Relaxed structures from a DFT study of these cases:
- Al on Zn's site with added H near the interface of amorphous Al2O3 on amorphous InGaZn4O7
- Al on Zn's site near the interface of amorphous Al2O3 on amorphous InGaZn4O7

They can include metastable forms and reference structures, such as a clean host or a free molecule. Learned potentials proposed many of the starting structures, and made any amorphous part.

A periodic cell (Al53Ga11HIn11O155Zn43, charge +2), relaxed in r2SCAN:
274
Lattice="11 0 0 0 11 0 0 0 25.5228" pbc="T T T"
O 2.181 0.287 0.052
Zn 0.553 1.316 0.141
Al 3.617 1.32 0.068
Zn 3.588 4.342 0.076
O 5.523 3.864 0.177
Zn 2.408 6.817 0.152
O 8.565 7.746 0.204
Al 10.677 4.582 0.352
Zn 5.103 8.642 0.371
Ga 6.656 0.503 0.502
Zn 10.549 7.896 0.452
O 7.003 9.729 0.591
In 7.548 5.83 0.65
O 3.213 8.773 0.762
Zn 8.625 2.325 1.406
O 2.991 5.596 1.45
O 6.004 7.206 1.468
O 3.97 1.829 1.738
O 10.44 1.573 1.814
O 6.876 1.37 2.119
O 7.761 4.005 2.07
In 7.741 8.469 2.128
O 10.834 4.469 2.16
O 0.802 7.618 2.164
In 5.711 3.189 2.261
Zn 4.441 6.532 2.393
Zn 1.327 5.743 2.528
Zn 2.347 8.833 2.536
O 8.682 6.642 2.665
Zn 10.703 10.892 2.702
O 9.523 9.395 2.957
O 1.696 10.636 3.028
Ga 3.076 0.919 3.069
Zn 0.349 2.767 3.156
O 4.833 4.853 3.297
In 8.949 4.815 3.64
Zn 10.41 7.673 3.557
O 3.775 7.918 3.675
O 6.952 9.616 3.679
Zn 6.322 0.653 3.852
O 2.158 2.363 3.871
O 4.404 10.947 3.929
O 5.484 2.524 4.396
O 1.917 5.457 4.442
Zn 5.293 8.959 4.396
Ga 8.677 10.06 4.591
O 10.344 0.19 4.749
O 10.194 3.346 4.733
In 3.411 3.842 4.668
Zn 5.777 5.678 4.748
O 0.846 8.386 4.934
Zn 2.492 7.301 5.024
Zn 1.072 10.332 4.974
O 9.919 6.295 5.102
O 7.754 0.545 5.268
O 7.565 4.98 5.305
O 6.318 7.352 5.484
Zn 4.337 0.477 5.769
Zn 9.527 1.664 5.824
In 0.37 4.819 5.769
O 8.905 8.684 5.806
Ga 8.121 6.88 5.895
O 4.615 4.724 6.095
In 6.419 3.252 6.189
O 2.436 10.996 6.259
O 5.027 9.641 6.352
O 1.821 3.52 6.64
In 10.7 7.968 6.673
O 3.057 7.887 6.86
O 5.347 1.468 7.037
Zn 1.564 1.576 6.999
Zn 5.075 7.749 6.999
Zn 7.177 0.44 7.145
H 5.696 9.817 7.071
O 8.098 2.25 7.228
O 0.545 6.155 7.449
Al 2.612 9.577 7.422
O 10.721 1.456 7.545
O 8.686 6.976 7.729
O 0.854 9.359 7.719
Zn 4.658 5.04 8.029
O 6.286 4.087 8.171
Zn 2.253 6.758 8.286
O 6.772 10.006 8.37
Ga 1.967 3.769 8.511
O 5.562 6.749 8.507
Zn 4.232 1.099 8.593
Zn 9.754 2.811 8.594
O 3.573 10.234 8.74
Zn 0.054 10.866 8.68
Zn 7.341 5.692 8.829
O 2.552 2.049 8.851
Zn 6.986 2.52 8.975
Zn 10.253 5.697 8.999
O 3.076 5.096 9.092
In 8.205 8.647 9.076
O 8.783 4.451 9.297
O 0.39 3.945 9.412
O 9.505 10.163 9.659
O 5.656 1.397 9.944
O 2.462 7.668 9.911
O 8.587 2.06 10.101
Zn 5.76 10.341 10.193
O 10.497 7.121 10.26
O 7.522 7.156 10.349
O 1.143 10.984 10.299
Zn 5.492 7.305 10.36
In 2.83 9.611 10.683
Ga 8.618 0.392 10.853
In 2.131 1.708 10.998
Ga 8.432 3.693 11.146
Ga 1.119 7.253 11.085
O 4.797 8.915 11.171
O 6.589 3.905 11.291
Zn 3.465 5.132 11.256
Ga 5.37 2.488 11.415
O 3.678 3.208 11.429
Zn 0.414 4.408 11.39
Zn 10.779 9.96 11.446
O 7.265 10.336 11.367
O 3.549 0.33 11.741
Zn 8.985 6.994 11.68
O 9.604 4.969 11.81
O 4.956 6.183 11.909
O 1.233 8.817 12.038
O 1.716 5.754 12.058
O 9.817 0.445 12.212
O 0.72 2.681 12.166
O 9.449 8.671 12.612
Zn 6.461 5.316 12.764
O 8.443 2.649 12.865
Zn 4.759 7.886 12.967
O 5.645 1.624 13.108
Zn 7.798 9.583 13.069
Ga 10.184 2.019 13.166
Al 4.134 0.522 13.38
O 8.001 6.264 13.561
Zn 0.033 8.582 13.708
Zn 9.67 5.321 13.78
O 3.031 7.535 13.853
Al 2.023 6.073 14.037
Ga 7.115 2.427 14.119
Zn 4.318 3.248 14.11
O 6.359 8.345 14.081
O 3.185 1.658 14.214
Zn 1.577 2.701 14.153
O 2.737 4.425 14.218
O 0.227 6.671 14.21
O 6.185 4.081 14.313
O 4.242 9.98 14.298
O 0.207 1.271 14.44
O 10.492 3.739 14.375
O 7.218 10.661 14.598
O 1.255 9.636 14.817
Al 2.871 8.919 14.932
Al 7.575 7.317 14.958
Al 5.797 9.778 15.252
Al 0.375 10.999 15.556
O 7.806 1.903 15.756
O 9.064 7.824 15.807
O 9.718 10.417 15.942
Al 8.142 0.194 15.976
O 4.342 5.688 16.004
O 1.82 6.009 15.967
Al 0.182 6.713 16.047
O 4.59 3.235 16.145
Al 10.743 3.764 16.101
Al 2.953 4.441 16.146
Al 5.901 4.786 16.055
O 1.486 3.255 16.245
O 6.81 6.383 16.208
O 5.323 0.16 16.541
O 10.105 5.414 16.576
O 3.195 8.419 16.578
O 6.389 8.906 16.688
O 7.395 4.16 16.976
Al 9.731 8.961 16.962
O 0.913 0.521 17.065
Al 4.837 1.78 17.113
O 0.338 8.195 17.055
O 9.844 2.86 17.245
Al 3.522 6.493 17.412
Al 1.609 1.994 17.526
Al 7.956 2.533 17.534
Al 8.559 5.36 17.544
O 7.736 0.035 17.719
Al 6.427 7.46 17.788
Al 1.93 8.657 17.821
O 3.28 1.54 17.937
O 3.064 4.727 17.926
Al 6.084 10.247 17.97
O 6.161 2.34 18.206
O 5.032 6.551 18.433
O 7.79 6.602 18.555
O 2.421 7.198 18.62
O 9.472 9.43 18.662
O 2.218 10.033 18.844
O 1.089 2.935 18.922
O 8.78 1.907 19.109
Al 10.197 3.07 19.111
O 9.175 4.574 19.098
O 5.98 8.822 19.071
Al 8.94 0.143 19.243
O 5.084 0.136 19.313
Al 3.321 0.347 19.25
Al 2.499 4.174 19.475
Al 5.736 3.101 19.722
O 3.932 3.105 20.112
O 6.453 4.694 20.059
O 1.135 5.284 20.071
Al 5.189 5.934 20.083
Al 9.993 8.502 20.062
Al 8.18 5.62 20.152
O 0.721 8.403 20.152
O 10.673 0.248 20.27
Al 2.015 6.955 20.328
Al 1.18 10.137 20.421
O 9.33 6.989 20.471
O 3.569 5.581 20.646
Al 5.036 8.649 20.566
O 7.751 10.805 20.559
Al 6.099 0.344 20.841
O 2.443 0.424 20.797
O 10.537 3.027 20.957
O 3.302 8.34 20.974
O 5.902 2.065 21.15
O 5.845 7.163 21.199
Al 0.568 4.365 21.434
Al 10.744 1.424 21.678
O 9.509 9.182 21.652
O 5.293 9.993 21.661
Al 4.261 2.625 21.851
O 8.36 5.545 22.033
O 2.176 3.77 22.085
O 1.82 6.628 22.145
Al 9.014 7.297 22.191
Al 8.398 10.485 22.232
O 0.952 10.057 22.37
O 9.234 1.125 22.532
Al 3.282 5.339 22.513
Al 2.352 0.311 22.585
Al 2.956 8.083 22.734
O 3.957 1.152 22.792
O 4.705 4.078 22.829
O 6.837 0.32 23.021
O 1.063 1.601 22.97
O 10.783 4.822 22.978
O 7.627 7.921 23.029
Al 5.96 7.225 23.088
O 4.191 6.844 23.182
Al 8.952 4.581 23.344
O 10.409 7.494 23.297
O 7.551 3.379 23.412
Al 10.608 9.31 23.381
Al 5.072 10.573 23.388
O 3.255 9.849 23.504
Al 7.901 1.659 23.555
Al 0.777 6.36 23.645
Al 1.645 3.255 23.791
O 8.961 9.945 23.907
Al 6.037 4.211 24
O 2.306 5.109 24.131
O 5.758 8.873 24.099
O 6.503 5.881 24.234
O 1.902 7.882 24.202
Al 7.707 8.882 24.563
O 2.999 2.713 24.805
Al 2.114 9.553 25.018
O 5.049 0.403 25.105
O 0.386 3.164 25.115
O 9.068 4.743 25.137
O 0.288 9.548 25.109
O 8.033 1.479 25.286
O 0.364 6.144 25.449

A periodic cell (Al53Ga11HIn11O155Zn43, charge +2), relaxed in r2SCAN:
274
Lattice="11 0 0 0 11 0 0 0 25.5228" pbc="T T T"
O 2.175 0.303 0.045
Al 3.61 1.341 0.038
Zn 3.569 4.343 0.07
Zn 0.541 1.321 0.161
O 5.509 3.871 0.178
Zn 2.388 6.832 0.17
O 8.549 7.757 0.208
Al 10.672 4.585 0.342
Zn 10.527 7.896 0.438
Zn 5.075 8.648 0.376
Ga 6.642 0.509 0.51
O 6.994 9.739 0.606
In 7.544 5.834 0.655
O 3.186 8.786 0.77
Zn 8.605 2.359 1.394
O 2.979 5.59 1.451
O 5.985 7.204 1.45
O 3.931 1.891 1.701
O 10.405 1.585 1.816
O 6.855 1.381 2.131
O 7.73 4.007 2.08
O 10.821 4.482 2.141
O 0.766 7.625 2.14
In 7.695 8.458 2.148
In 5.681 3.198 2.272
Zn 4.437 6.522 2.387
Zn 1.306 5.751 2.52
Zn 2.289 8.86 2.544
O 8.664 6.631 2.635
Zn 10.594 10.907 2.716
Ga 3.002 0.951 2.994
O 9.46 9.386 3.024
O 1.608 10.679 2.997
Zn 0.31 2.799 3.162
O 4.86 4.873 3.338
Zn 10.399 7.675 3.545
O 3.727 7.91 3.621
In 8.916 4.831 3.653
O 6.878 9.572 3.711
Zn 6.308 0.596 3.818
O 2.133 2.399 3.843
O 4.355 10.974 3.799
O 5.405 2.471 4.441
O 1.894 5.473 4.433
Zn 5.125 9.041 4.413
O 10.184 3.4 4.718
In 3.39 3.873 4.655
Ga 8.599 10.019 4.666
O 10.219 0.218 4.777
Zn 5.742 5.777 4.827
O 0.89 8.445 4.873
Zn 2.524 7.281 5.029
Zn 1.006 10.413 4.957
O 9.906 6.36 5.102
O 7.537 5.025 5.303
O 7.561 0.395 5.429
Zn 4.295 0.718 5.594
O 6.364 7.426 5.569
In 0.34 4.855 5.769
Zn 9.417 1.585 5.934
O 8.923 8.716 5.944
Ga 8.145 6.883 5.962
O 2.437 0.161 6.138
O 4.618 4.704 6.092
In 6.441 3.266 6.183
O 4.704 9.732 6.274
O 1.802 3.562 6.643
In 10.798 8.047 6.641
O 3.139 7.809 6.826
Zn 1.5 1.63 6.948
Zn 6.512 10.788 6.942
O 5.343 1.459 7.051
O 8.205 2.493 7.132
Zn 5.316 8.026 7.142
Al 2.869 9.611 7.08
O 0.542 6.215 7.439
O 10.718 1.425 7.59
O 1.073 9.429 7.572
O 8.645 6.918 7.8
Zn 4.643 5.079 7.995
O 6.209 4.003 8.226
Zn 2.295 6.811 8.26
Zn 9.747 2.871 8.539
Ga 1.946 3.8 8.511
O 5.55 6.74 8.527
O 6.477 9.678 8.514
Zn 4.248 1.354 8.607
H 4.584 9.889 8.573
Zn 0.154 10.8 8.627
O 3.664 10.23 8.654
Zn 7.043 2.363 8.796
O 2.515 2.062 8.866
Zn 7.279 5.625 8.857
Zn 10.196 5.759 8.953
O 3.067 5.108 9.097
In 8.177 8.594 9.146
O 8.769 4.472 9.334
O 0.359 3.986 9.38
O 9.536 10.122 9.573
O 5.688 1.364 9.945
O 2.478 7.653 9.929
O 8.575 2.043 10.043
O 10.497 7.125 10.278
O 1.225 10.916 10.268
O 7.511 7.106 10.426
Zn 5.501 7.275 10.386
Zn 5.767 10.413 10.472
In 2.827 9.556 10.732
Ga 8.705 0.385 10.781
In 2.147 1.676 11.014
Ga 8.435 3.681 11.107
Ga 1.127 7.212 11.088
Zn 3.469 5.113 11.227
O 4.796 8.893 11.204
O 6.611 3.923 11.324
Ga 5.416 2.514 11.393
O 3.706 3.183 11.393
Zn 0.404 4.403 11.353
Zn 10.789 9.885 11.403
O 7.404 10.286 11.363
O 3.61 0.296 11.707
Zn 8.997 6.958 11.71
O 9.608 4.94 11.832
O 4.946 6.159 11.934
O 9.927 0.451 12.111
O 0.747 2.685 12.149
O 1.725 5.726 12.063
O 1.244 8.778 12.053
O 9.486 8.657 12.62
O 8.462 2.594 12.834
Zn 6.483 5.318 12.771
Zn 4.774 7.84 13.004
O 5.675 1.603 13.078
Ga 10.211 2.001 13.131
Zn 7.857 9.571 13.102
Al 4.164 0.519 13.363
O 8.018 6.255 13.583
Zn 0.059 8.567 13.724
Zn 9.686 5.301 13.791
O 3.037 7.53 13.866
Al 2.035 6.061 14.042
O 3.187 1.665 14.143
Ga 7.139 2.414 14.101
Zn 4.331 3.248 14.098
O 6.373 8.339 14.086
Zn 1.575 2.708 14.154
O 2.748 4.417 14.225
O 0.243 6.655 14.223
O 6.199 4.061 14.314
O 4.255 9.983 14.296
O 0.22 1.249 14.413
O 10.505 3.716 14.378
O 7.234 10.654 14.598
O 1.272 9.635 14.821
Al 2.885 8.92 14.938
Al 7.584 7.31 14.972
Al 5.808 9.775 15.255
Al 0.384 10.997 15.551
O 7.814 1.899 15.75
O 9.068 7.824 15.815
O 9.728 10.413 15.939
Al 8.153 0.193 15.979
O 4.355 5.673 16.008
O 1.841 6.004 15.981
O 4.584 3.216 16.134
Al 10.747 3.753 16.104
Al 5.913 4.775 16.053
Al 0.201 6.7 16.06
O 1.492 3.246 16.246
Al 2.968 4.425 16.152
O 6.816 6.375 16.214
O 5.331 0.156 16.54
O 10.112 5.405 16.576
O 3.209 8.42 16.582
O 6.397 8.903 16.69
O 7.403 4.153 16.975
Al 9.742 8.959 16.965
O 0.915 0.525 17.059
Al 4.84 1.773 17.116
O 0.347 8.192 17.053
O 9.848 2.85 17.248
Al 3.522 6.48 17.411
Al 1.613 1.992 17.535
Al 7.959 2.526 17.534
Al 8.561 5.359 17.545
O 7.742 0.038 17.719
Al 6.427 7.457 17.794
Al 1.94 8.655 17.821
O 3.284 1.534 17.939
O 3.073 4.714 17.932
Al 6.09 10.245 17.974
O 6.162 2.34 18.203
O 5.032 6.549 18.435
O 7.792 6.601 18.556
O 2.424 7.194 18.617
O 9.476 9.43 18.663
O 2.219 10.034 18.841
O 1.089 2.934 18.927
O 8.777 1.908 19.113
Al 10.196 3.07 19.113
O 9.176 4.576 19.097
O 5.98 8.819 19.072
Al 8.944 0.144 19.248
O 5.09 0.135 19.313
Al 3.326 0.343 19.253
Al 2.502 4.176 19.487
Al 5.738 3.099 19.722
O 3.936 3.102 20.116
O 6.453 4.692 20.057
O 1.129 5.29 20.064
Al 5.187 5.93 20.085
O 0.72 8.405 20.148
Al 9.992 8.503 20.066
Al 8.18 5.62 20.153
O 10.671 0.252 20.267
Al 2.012 6.957 20.326
Al 1.179 10.139 20.421
O 9.328 6.992 20.475
O 3.564 5.579 20.643
Al 5.034 8.645 20.567
O 7.751 10.803 20.559
Al 6.1 0.342 20.848
O 2.445 0.421 20.794
O 10.528 3.033 20.955
O 3.299 8.341 20.972
O 5.908 2.065 21.15
O 5.842 7.16 21.2
Al 0.556 4.376 21.427
Al 10.736 1.429 21.676
O 9.509 9.187 21.653
O 5.292 9.989 21.661
Al 4.269 2.624 21.853
O 8.352 5.549 22.033
O 2.163 3.781 22.073
O 1.814 6.635 22.14
Al 9.006 7.301 22.194
Al 8.392 10.485 22.235
O 0.949 10.058 22.367
O 9.227 1.127 22.533
Al 3.275 5.342 22.512
Al 2.347 0.315 22.581
Al 2.95 8.086 22.734
O 3.958 1.149 22.788
O 4.702 4.083 22.824
O 6.83 0.322 23.017
O 1.059 1.605 22.955
O 10.773 4.824 22.976
O 7.619 7.932 23.029
Al 5.956 7.227 23.091
O 4.187 6.848 23.179
Al 8.94 4.582 23.344
O 10.403 7.498 23.297
O 7.541 3.381 23.41
Al 10.602 9.315 23.38
Al 5.067 10.572 23.389
O 3.25 9.853 23.504
Al 7.892 1.661 23.555
Al 0.776 6.365 23.643
Al 1.629 3.261 23.776
O 8.952 9.95 23.909
Al 6.028 4.216 24.004
O 2.293 5.116 24.123
O 5.751 8.878 24.11
O 6.503 5.883 24.231
O 1.897 7.887 24.202
Al 7.695 8.89 24.571
O 2.998 2.725 24.762
Al 2.103 9.562 25.017
O 5.042 0.41 25.104
O 0.381 3.162 25.109
O 9.057 4.739 25.137
O 0.28 9.556 25.105
O 8.013 1.486 25.289
O 0.355 6.147 25.439

A periodic cell (Al53Ga11HIn11O155Zn43, charge +3, net moment 1 μB), relaxed in r2SCAN:
274
Lattice="11 0 0 0 11 0 0 0 25.5228" pbc="T T T"
O 2.191 0.307 0.048
Zn 0.569 1.345 0.126
Al 3.629 1.344 0.059
Zn 3.6 4.362 0.073
O 5.549 3.907 0.176
Zn 2.362 6.859 0.205
O 8.559 7.736 0.178
Al 10.685 4.598 0.353
Zn 10.54 7.902 0.437
Zn 5.108 8.643 0.372
Ga 6.654 0.5 0.525
In 7.533 5.81 0.618
O 7.003 9.725 0.581
O 3.221 8.792 0.759
Zn 8.622 2.332 1.392
O 2.998 5.601 1.447
O 6.015 7.191 1.457
O 3.971 1.888 1.72
O 10.443 1.596 1.793
O 6.894 1.364 2.138
O 7.771 4.024 2.05
O 0.855 7.627 2.146
In 7.752 8.448 2.102
O 10.854 4.491 2.154
In 5.737 3.202 2.278
Zn 4.45 6.526 2.388
Zn 2.385 8.866 2.547
Zn 1.351 5.742 2.551
O 8.753 6.659 2.642
Zn 10.715 10.9 2.628
O 9.563 9.386 2.925
Ga 3.063 0.966 3.036
O 1.685 10.665 3.017
Zn 0.322 2.783 3.169
O 4.841 4.867 3.327
Zn 10.449 7.661 3.519
In 8.953 4.838 3.62
O 6.976 9.61 3.635
O 3.79 7.919 3.667
Zn 6.31 0.657 3.898
O 2.15 2.392 3.87
O 4.384 10.995 3.867
O 5.611 2.535 4.392
Zn 5.331 8.905 4.421
O 1.924 5.505 4.471
Ga 8.706 10.076 4.503
O 10.289 0.251 4.703
O 10.19 3.412 4.716
In 3.397 3.868 4.66
Zn 5.723 5.763 4.799
O 0.83 8.422 4.948
Zn 1.014 10.365 4.938
O 9.901 6.397 5.138
Zn 2.523 7.361 5.061
O 7.564 5.043 5.263
O 7.688 0.4 5.417
O 6.33 7.373 5.591
Zn 4.212 0.272 5.743
In 0.359 4.844 5.764
Zn 9.405 1.566 5.921
Ga 8.105 6.861 5.934
O 8.78 8.811 5.92
In 6.506 3.331 6.144
O 4.626 4.685 6.086
O 5.283 9.736 6.222
O 2.342 10.969 6.293
O 1.803 3.522 6.649
In 10.654 7.958 6.659
Zn 7.176 10.061 6.759
O 3.092 7.971 6.878
H 5.932 0.965 7.017
O 5.14 1.526 6.996
Zn 1.517 1.597 6.994
O 8.169 2.454 7.156
Zn 5.233 8.131 7.282
O 0.584 6.157 7.444
Al 2.476 9.562 7.468
O 10.698 1.432 7.582
O 8.771 6.92 7.747
O 0.743 9.335 7.778
Zn 4.658 5.057 7.981
O 6.247 4.022 8.194
Zn 2.321 6.76 8.241
Ga 1.958 3.783 8.509
O 5.534 6.727 8.52
Zn 9.729 2.85 8.551
O 6.846 9.516 8.557
Zn 4.16 1.035 8.674
O 3.543 10.187 8.719
Zn 0.005 10.881 8.731
Zn 7.045 2.392 8.84
O 2.534 2.06 8.873
Zn 7.279 5.612 8.877
Zn 10.249 5.692 8.948
O 3.086 5.092 9.099
O 8.784 4.46 9.342
In 8.475 8.427 9.317
O 0.388 3.969 9.428
O 9.53 10.148 9.797
O 5.691 1.323 9.872
O 2.383 7.677 9.883
O 8.596 2.04 10.092
O 10.383 7.157 10.235
Zn 5.866 10.21 10.176
O 1.165 10.982 10.315
Zn 5.5 7.252 10.376
O 7.498 6.997 10.466
In 2.837 9.586 10.69
Ga 8.609 0.407 10.914
In 2.136 1.71 11.007
Ga 1.041 7.257 11.041
Ga 8.433 3.684 11.126
Zn 3.454 5.116 11.188
O 4.789 8.871 11.168
Ga 5.407 2.434 11.342
O 6.591 3.875 11.295
Zn 0.4 4.389 11.399
O 3.716 3.186 11.466
Zn 10.821 10.009 11.495
O 7.224 10.431 11.488
O 3.541 0.313 11.738
Zn 8.938 6.905 11.808
O 9.604 4.95 11.869
O 4.917 6.146 11.938
O 1.691 5.769 12.043
O 1.2 8.785 12.047
O 0.733 2.67 12.203
O 9.812 0.422 12.288
Zn 6.434 5.264 12.747
O 9.413 8.592 12.698
O 8.45 2.632 12.859
Zn 4.747 7.877 12.951
O 5.645 1.601 13.071
Zn 7.814 9.594 13.111
Ga 10.182 2.018 13.198
Al 4.141 0.521 13.365
O 7.945 6.198 13.64
Zn 0.039 8.546 13.721
Zn 9.649 5.307 13.845
O 3.03 7.548 13.858
Zn 4.316 3.263 13.985
Al 2.047 6.076 13.98
Ga 7.114 2.355 14.086
O 6.317 8.368 14.078
O 3.213 1.671 14.217
Zn 1.586 2.659 14.155
O 2.757 4.437 14.245
O 6.18 4.015 14.309
O 0.269 6.64 14.293
O 4.22 10 14.315
O 10.496 3.732 14.394
O 0.184 1.28 14.504
O 7.193 10.684 14.613
O 1.244 9.634 14.816
Al 7.468 7.317 14.949
Al 2.863 8.934 14.935
Al 5.768 9.809 15.264
Al 0.339 10.965 15.576
O 7.828 1.905 15.751
O 8.866 7.745 15.929
O 9.686 10.339 15.916
Al 8.14 0.189 15.984
Al 5.92 4.664 16.041
O 4.453 5.777 15.963
O 1.967 6.013 16.009
O 4.567 3.278 16.146
Al 10.757 3.72 16.107
Al 0.327 6.659 16.114
Al 2.936 4.37 16.154
O 6.533 6.406 16.167
O 1.492 3.217 16.252
O 5.319 0.195 16.545
O 10.225 5.393 16.633
O 3.162 8.425 16.587
O 6.331 8.925 16.7
O 7.485 4.223 16.911
O 0.308 8.18 17.039
Al 9.668 8.9 16.971
O 0.857 0.493 17.094
Al 4.822 1.801 17.113
O 9.841 2.871 17.271
Al 3.48 6.529 17.387
Al 1.587 1.954 17.548
Al 7.97 2.547 17.518
Al 8.691 5.332 17.601
O 7.732 0.053 17.721
Al 6.386 7.506 17.828
Al 1.896 8.681 17.842
O 3.269 1.536 17.927
O 3.112 4.735 17.901
Al 6.079 10.281 17.984
O 6.166 2.42 18.157
O 4.984 6.6 18.44
O 7.783 6.585 18.457
O 2.366 7.191 18.603
O 9.46 9.44 18.654
O 1.094 2.946 18.914
O 2.236 10.048 18.854
O 8.763 1.923 19.113
Al 10.203 3.059 19.145
O 5.99 8.851 19.089
Al 8.939 0.157 19.247
O 9.195 4.583 19.153
O 5.105 0.186 19.317
Al 3.337 0.365 19.269
Al 2.517 4.194 19.468
Al 5.744 3.113 19.716
O 6.447 4.721 20.032
O 3.94 3.11 20.088
O 1.131 5.283 20.059
Al 5.166 5.947 20.075
O 0.708 8.418 20.129
Al 9.978 8.533 20.063
Al 8.148 5.629 20.166
O 10.67 0.261 20.26
Al 2.001 6.962 20.326
O 9.238 7.046 20.435
Al 1.179 10.152 20.427
O 3.551 5.579 20.626
Al 5.029 8.657 20.573
O 7.755 10.808 20.56
O 2.438 0.448 20.798
Al 6.113 0.363 20.883
O 10.554 3.016 20.966
O 3.293 8.342 20.96
O 5.911 2.093 21.143
O 5.844 7.165 21.181
Al 0.584 4.36 21.431
Al 10.753 1.415 21.696
O 9.526 9.201 21.657
O 5.276 10.003 21.657
Al 4.252 2.643 21.843
O 8.382 5.551 22.024
O 2.197 3.766 22.07
O 1.817 6.637 22.134
Al 9.009 7.309 22.183
Al 8.401 10.489 22.234
O 0.949 10.078 22.36
O 9.236 1.127 22.537
Al 3.284 5.349 22.512
Al 2.358 0.328 22.588
Al 2.954 8.091 22.731
O 3.967 1.162 22.779
O 4.713 4.098 22.808
O 6.829 0.335 22.985
O 1.071 1.611 22.982
O 10.797 4.822 22.968
O 7.619 7.947 23.003
Al 5.959 7.237 23.077
O 4.194 6.854 23.156
Al 8.968 4.58 23.337
O 10.414 7.498 23.277
O 7.558 3.388 23.398
Al 10.609 9.318 23.378
Al 5.067 10.578 23.392
O 3.251 9.862 23.497
Al 7.896 1.666 23.551
Al 0.787 6.367 23.642
Al 1.659 3.278 23.791
O 8.958 9.951 23.908
Al 6.042 4.221 23.985
O 2.304 5.118 24.116
O 5.752 8.879 24.092
O 6.513 5.892 24.199
O 1.909 7.889 24.201
Al 7.7 8.886 24.553
O 3.027 2.734 24.78
Al 2.119 9.567 25.018
O 5.056 0.413 25.103
O 0.406 3.188 25.113
O 9.079 4.744 25.125
O 0.292 9.556 25.104
O 8.013 1.481 25.279
O 0.361 6.161 25.439
